Relaxed structures: Im-3m V(100) on C2/c Cu6Sn5(110)

7 cells of V(100) on 1 of Cu6Sn5(110), with [02-1] along [1-10]; the film is strained by +4.6% and −1.6% in the plane and −1.3% along its normal. The learned potential PET-MAD placed the film on the substrate, for up to three pairs of terminations. DFT then relaxed up to 6 Å on each side of the interface, with the rest of the substrate held and the rest of the film rigid, and the same atoms of each slab alone.

The interface (Cu24Sn20V56), relaxed in r2SCAN+rVV10:
100
Lattice="6.56 0 0 1.2248 9.7472 0 0 0 35.84" pbc="T T F"
Cu 5.093 1.294 6.717
Sn 1.665 4.535 6.772
Sn 4.802 3.888 7.15
Sn 2.77 0.675 7.632
Cu 0.582 2.291 7.701
Cu 1.344 6.986 7.67
Sn 7.609 9.449 8.375
Sn 5.493 6.593 8.482
Cu 3.313 8.097 8.799
Cu 2.692 3.119 8.86
Cu 4.94 1.876 9.084
Sn 2.264 5.643 9.627
Cu 4.638 4.334 9.937
Cu 5.228 9.258 9.883
Sn 0.433 3.04 10.293
Cu 4.306 6.889 10.878
Cu 6.516 5.586 11.011
Cu 5.917 0.614 11.06
Sn 3.485 1.982 11.159
Sn 2.861 9.072 11.3
Sn 6.373 8.043 12.13
Cu 2.029 6.54 12.159
Cu 1.22 1.691 12.456
Sn 4.275 4.884 12.594
Sn 0.966 4.304 13.155
Cu 3.974 7.531 13.412
Sn 5.412 1.223 13.652
Cu 3.18 2.716 13.74
Sn 2.335 0.185 14.507
Cu 5.295 3.687 14.745
Sn 1.605 7.204 14.743
Cu 5.876 8.668 14.695
Cu 0.944 2.333 14.987
Sn 5.079 6.227 15.553
Cu 0.804 4.731 15.727
Cu 6.54 0.22 15.863
Sn 3.168 3.381 16.348
Cu 2.669 5.853 16.853
Sn 5.547 9.664 17.231
Sn 6.102 2.876 17.267
Cu 1.886 1.246 17.377
Sn 1.998 8.317 17.604
Cu 6.826 5.879 17.779
Cu 4.492 7.226 17.83
V 1.66 3.774 18.785
V 3.851 2.237 18.901
V 4.732 4.897 18.91
V 6.508 0.785 19.044
V 2.432 6.301 19.326
V 6.375 7.82 19.332
V 3.881 9.259 19.321
V 5.836 2.949 20.273
V 1.867 1.585 20.369
V 4.562 0.189 20.508
V 3.176 4.259 20.533
V 7.016 5.665 20.472
V 4.441 7.078 20.58
V 1.83 8.516 20.55
V 6.479 0.885 21.88
V 3.851 2.213 21.869
V 1.176 3.626 21.852
V 5.172 4.986 21.889
V 2.483 6.438 22.022
V 6.41 7.812 22.006
V 3.771 9.248 22.005
V 4.525 0.195 23.436
V 1.883 1.586 23.399
V 5.809 2.953 23.356
V 3.174 4.325 23.415
V 7.09 5.709 23.422
V 4.462 7.125 23.474
V 1.817 8.548 23.468
V 6.492 0.874 24.858
V 3.855 2.267 24.858
V 1.219 3.659 24.858
V 5.142 5.052 24.858
V 2.506 6.444 24.858
V 6.429 7.837 24.858
V 3.793 9.229 24.858
V 4.53 0.176 26.363
V 1.893 1.569 26.363
V 5.817 2.961 26.363
V 3.18 4.354 26.363
V 7.104 5.746 26.363
V 4.467 7.139 26.363
V 1.831 8.531 26.363
V 6.49 0.869 27.845
V 3.854 2.262 27.845
V 1.217 3.654 27.845
V 5.141 5.047 27.845
V 2.504 6.439 27.845
V 6.428 7.832 27.845
V 3.791 9.224 27.845
V 4.527 0.166 29.149
V 1.89 1.558 29.149
V 5.814 2.951 29.149
V 3.177 4.343 29.149
V 7.101 5.736 29.149
V 4.464 7.128 29.149
V 1.828 8.521 29.149

The strained slab of Im-3m V(100) alone (V56), relaxed in r2SCAN+rVV10:
56
Lattice="6.56 0 0 1.2248 9.7472 0 0 0 23.04" pbc="T T F"
V 6.674 0.974 6.568
V 4.038 2.367 6.568
V 1.401 3.759 6.568
V 5.325 5.152 6.568
V 2.688 6.544 6.568
V 6.612 7.937 6.568
V 3.975 9.329 6.568
V 4.716 0.281 7.823
V 2.079 1.673 7.823
V 6.003 3.066 7.823
V 3.366 4.458 7.823
V 7.29 5.851 7.823
V 4.654 7.243 7.823
V 2.017 8.636 7.823
V 6.68 0.979 9.298
V 4.044 2.372 9.298
V 1.407 3.764 9.298
V 5.331 5.157 9.298
V 2.695 6.549 9.298
V 6.618 7.941 9.298
V 3.982 9.334 9.298
V 4.721 0.285 10.801
V 2.085 1.677 10.801
V 6.008 3.07 10.801
V 3.372 4.462 10.801
V 0.735 5.855 10.801
V 4.659 7.247 10.801
V 2.022 8.639 10.801
V 0.124 0.982 12.23
V 4.048 2.374 12.23
V 1.411 3.767 12.23
V 5.335 5.159 12.23
V 2.698 6.552 12.23
V 6.622 7.944 12.23
V 3.985 9.337 12.23
V 4.722 0.284 13.735
V 2.086 1.676 13.735
V 6.009 3.069 13.735
V 3.373 4.461 13.735
V 0.736 5.854 13.735
V 4.66 7.246 13.735
V 2.023 8.639 13.735
V 0.123 0.977 15.217
V 4.046 2.369 15.217
V 1.41 3.762 15.217
V 5.333 5.154 15.217
V 2.697 6.547 15.217
V 6.62 7.939 15.217
V 3.984 9.332 15.217
V 4.719 0.273 16.521
V 2.083 1.666 16.521
V 6.006 3.058 16.521
V 3.37 4.451 16.521
V 7.293 5.843 16.521
V 4.657 7.236 16.521
V 2.02 8.628 16.521

The interface (Cu24Sn20V56), relaxed in r2SCAN+rVV10:
100
Lattice="6.56 0 0 1.2248 9.7472 0 0 0 35.84" pbc="T T F"
Sn 1.655 4.542 6.69
Sn 4.824 3.844 7.087
Sn 2.754 0.705 7.583
Cu 1.304 7.016 7.598
Cu 0.529 2.311 7.654
Sn 7.621 9.491 8.307
Sn 5.469 6.553 8.404
Cu 3.311 8.087 8.697
Cu 4.901 1.822 8.844
Cu 2.676 3.14 8.774
Sn 2.252 5.656 9.529
Cu 5.261 9.215 9.758
Cu 4.618 4.327 9.857
Sn 0.389 3.032 10.207
Cu 4.296 6.902 10.796
Cu 6.506 5.581 10.933
Cu 5.881 0.634 10.98
Sn 3.497 1.972 11.024
Sn 2.846 9.098 11.15
Sn 6.373 8.043 12.031
Cu 2.029 6.54 12.06
Cu 1.22 1.691 12.357
Sn 4.275 4.884 12.495
Sn 0.916 4.337 13.145
Cu 3.986 7.584 13.263
Sn 5.41 1.242 13.572
Cu 3.146 2.722 13.631
Sn 2.339 0.207 14.424
Sn 1.684 7.223 14.555
Cu 5.862 8.656 14.624
Cu 5.232 3.683 14.696
Cu 0.895 2.362 14.931
Sn 4.734 6.183 15.436
Cu 0.026 0.125 15.738
Cu 7.164 4.85 15.788
Sn 3.047 3.39 16.227
Cu 6.764 7.291 16.657
Cu 2.431 5.928 16.902
Sn 6.096 2.917 17.238
Sn 5.604 9.734 17.176
Cu 1.935 1.274 17.351
Sn 2.255 8.513 17.663
Cu 4.554 7.165 17.852
Cu 4.213 4.723 18.27
V 6.515 5.494 18.534
V 1.741 3.779 18.79
V 3.923 2.216 18.91
V 6.636 0.971 19.122
V 6.582 7.926 19.25
V 2.554 6.393 19.377
V 4.078 9.303 19.397
V 6.005 3.134 20.216
V 2.063 1.663 20.442
V 4.757 0.28 20.531
V 3.404 4.335 20.572
V 4.724 7.149 20.556
V 2.034 8.613 20.602
V 0.764 5.768 20.658
V 0.128 1.008 21.904
V 4.044 2.365 21.885
V 1.39 3.651 21.933
V 5.356 5.108 21.974
V 6.625 7.975 22.04
V 3.998 9.36 22.032
V 2.785 6.551 22.052
V 2.081 1.71 23.449
V 6.011 3.082 23.384
V 3.376 4.431 23.441
V 4.737 0.325 23.472
V 0.742 5.832 23.475
V 4.686 7.25 23.499
V 2.018 8.66 23.491
V 0.126 0.989 24.896
V 4.049 2.381 24.896
V 1.413 3.774 24.896
V 5.337 5.166 24.896
V 2.7 6.559 24.896
V 6.624 7.951 24.896
V 3.987 9.344 24.896
V 4.724 0.291 26.401
V 2.087 1.683 26.401
V 6.011 3.076 26.401
V 3.374 4.468 26.401
V 0.738 5.861 26.401
V 4.662 7.253 26.401
V 2.025 8.646 26.401
V 0.124 0.984 27.883
V 4.048 2.376 27.883
V 1.411 3.769 27.883
V 5.335 5.161 27.883
V 2.699 6.554 27.883
V 6.622 7.946 27.883
V 3.986 9.339 27.883
V 4.721 0.28 29.187
V 2.084 1.673 29.187
V 6.008 3.065 29.187
V 3.372 4.458 29.187
V 0.735 5.85 29.187
V 4.659 7.243 29.187
V 2.022 8.635 29.187

The interface (Cu24Sn20V56), relaxed in r2SCAN+rVV10:
100
Lattice="6.56 0 0 1.2248 9.7472 0 0 0 35.84" pbc="T T F"
Sn 0.348 0.147 6.722
Cu 4.697 1.496 6.933
Cu 5.152 6.567 6.867
Sn 2.781 6.023 7.493
Sn 4.9 8.961 7.462
Cu 7.228 7.618 7.789
Cu 2.373 1.409 7.931
Cu 6.716 2.56 7.864
Sn 6.31 5.062 8.475
Cu 2.051 3.784 8.91
Cu 2.651 8.658 8.938
Sn 4.394 2.57 9.232
Cu 1.714 6.381 9.881
Cu 3.947 5.075 9.963
Cu 3.337 0.122 10.086
Sn 0.964 1.404 10.116
Sn 6.821 8.568 10.281
Cu 6.046 6 11.063
Sn 3.819 7.501 11.099
Cu 5.206 1.222 11.412
Sn 1.706 4.382 11.568
Sn 4.933 3.86 12.204
Cu 1.428 7.053 12.342
Cu 0.636 2.228 12.59
Sn 2.857 0.734 12.693
Sn 7.554 9.404 13.357
Sn 5.684 6.734 13.69
Cu 3.329 8.143 13.659
Cu 2.752 3.291 13.817
Cu 4.889 1.869 13.992
Sn 2.304 5.848 14.575
Cu 4.72 4.423 14.873
Cu 5.196 9.299 14.877
Sn 0.51 2.913 15.09
Cu 6.107 0.399 15.763
Cu 4.145 7.257 15.884
Cu 6.638 5.792 15.98
Sn 3.976 2.228 16.508
Sn 3.236 9.567 16.811
Sn 6.327 8.194 17.203
Cu 2.119 6.658 17.449
Sn 4.531 5.286 17.463
Sn 0.902 3.974 17.659
Cu 6.488 1.478 17.77
V 4.274 0.645 18.905
V 4.058 7.642 18.943
V 1.681 8.967 19.026
V 2.055 1.926 19.065
V 5.147 3.167 19.104
V 6.739 6.17 19.096
V 2.786 4.677 19.374
V 6.101 8.26 20.335
V 6.226 1.261 20.429
V 2.154 6.878 20.408
V 3.503 9.618 20.44
V 0.836 4.025 20.512
V 4.801 5.489 20.457
V 3.558 2.634 20.676
V 4.228 0.504 21.913
V 5.561 3.385 21.941
V 6.755 6.2 21.889
V 4.139 7.565 21.878
V 1.469 8.94 21.855
V 1.539 1.966 21.952
V 2.852 4.856 22
V 6.152 1.284 23.397
V 0.892 4.099 23.428
V 4.83 5.509 23.413
V 2.171 6.91 23.422
V 6.08 8.269 23.369
V 3.451 9.641 23.399
V 3.535 2.683 23.472
V 4.195 0.615 24.847
V 1.559 2.007 24.847
V 5.482 3.4 24.847
V 2.846 4.792 24.847
V 6.769 6.184 24.847
V 4.133 7.577 24.847
V 1.496 8.969 24.847
V 6.157 1.309 26.353
V 3.52 2.702 26.353
V 0.884 4.094 26.353
V 4.807 5.487 26.353
V 2.171 6.879 26.353
V 6.094 8.271 26.353
V 3.458 9.664 26.353
V 4.194 0.61 27.834
V 1.557 2.002 27.834
V 5.481 3.395 27.834
V 2.844 4.787 27.834
V 6.768 6.179 27.834
V 4.131 7.572 27.834
V 1.495 8.964 27.834
V 6.154 1.299 29.138
V 3.517 2.691 29.138
V 0.881 4.084 29.138
V 4.804 5.476 29.138
V 2.168 6.869 29.138
V 6.091 8.261 29.138
V 3.455 9.653 29.138
